Relaxed crystal structures

Zr6AlAs2 (P-62m), relaxed in r2SCAN:
{"group": "P-62m", "cell": {"a": 7.368, "c": 3.901}, "sites": [["Zr", "3f", 0.4105, 0, 0], ["Zr", "3g", 0.7464, 0, 0.5], ["Al", "1a", 0, 0, 0], ["As", "2d", "1/3", "2/3", 0.5]]}
